Relaxed crystal structures

Ba2TiO4 (P21/c), relaxed in HSE06:
{"group": "P2_1/n", "cell": {"a": 6.165, "b": 7.673, "c": 10.565, "beta": 93.76}, "sites": [["Ba", "4e", 0.2682, 0.3382, 0.5726], ["Ba", "4e", 0.2757, 0.9962, 0.2997], ["Ti", "4e", 0.2387, 0.7809, 0.5836], ["O", "4e", 0.2861, 0.0079, 0.5622], ["O", "4e", 0.0253, 0.7457, 0.6916], ["O", "4e", 0.4936, 0.6772, 0.6372], ["O", "4e", 0.1641, 0.6801, 0.4309]]}

TiSi3O8 (P3221), relaxed in HSE06:
{"group": "P3_221", "cell": {"a": 10.386, "c": 5.69}, "sites": [["Ti", "3a", 0.2499, 0, "2/3"], ["Si", "3a", 0.7324, 0, "2/3"], ["Si", "6c", 0.2479, 0.5064, 0.6911], ["O", "6c", 0.2183, 0.1347, 0.8111], ["O", "6c", 0.7025, 0.1196, 0.7993], ["O", "6c", 0.2156, 0.6186, 0.841], ["O", "6c", 0.7051, 0.6063, 0.7855]]}

TiSi3O8 (P3221), relaxed in r2SCAN:
{"group": "P3_221", "cell": {"a": 10.178, "c": 5.586}, "sites": [["Ti", "3a", 0.2404, 0, "2/3"], ["Si", "3a", 0.7261, 0, "2/3"], ["Si", "6c", 0.2391, 0.5058, 0.6925], ["O", "6c", 0.2134, 0.1486, 0.7878], ["O", "6c", 0.7026, 0.1345, 0.7728], ["O", "6c", 0.2136, 0.634, 0.8179], ["O", "6c", 0.702, 0.6203, 0.7628]]}

TiB4O8 (I-42m), relaxed in HSE06:
{"group": "I-42m", "cell": {"a": 9.596, "c": 4.362}, "sites": [["Ti", "2a", 0, 0, 0], ["B", "8i", 0.2033, 0.2033, 0.3335], ["O", "8i", 0.1101, 0.1101, 0.2278], ["O", "8i", 0.2156, 0.2156, 0.6466]]}

TiB4O8 (I41/a), relaxed in HSE06:
{"group": "I4_1/a", "origin": 1, "cell": {"a": 8.356, "c": 9.099}, "sites": [["Ti", "4a", 0, 0, 0], ["B", "16f", 0.3017, 0.0251, 0.2055], ["O", "16f", 0.1712, 0.0221, 0.1169], ["O", "16f", 0.3914, 0.1606, 0.2129]]}

Be2TiO4 (R-3), relaxed in HSE06:
{"group": "R-3", "cell": {"a": 12.838, "c": 8.619}, "sites": [["Ti", "18f", 0.1916, 0.9788, 0.7519], ["Be", "18f", 0.1933, 0.9863, 0.4161], ["Be", "18f", 0.1945, 0.9776, 0.0846], ["O", "18f", 0.2019, 0.1253, 0.7503], ["O", "18f", 0.3432, 0.0047, 0.7503], ["O", "18f", 0.1175, 0.8988, 0.9317], ["O", "18f", 0.1198, 0.9111, 0.5703]]}
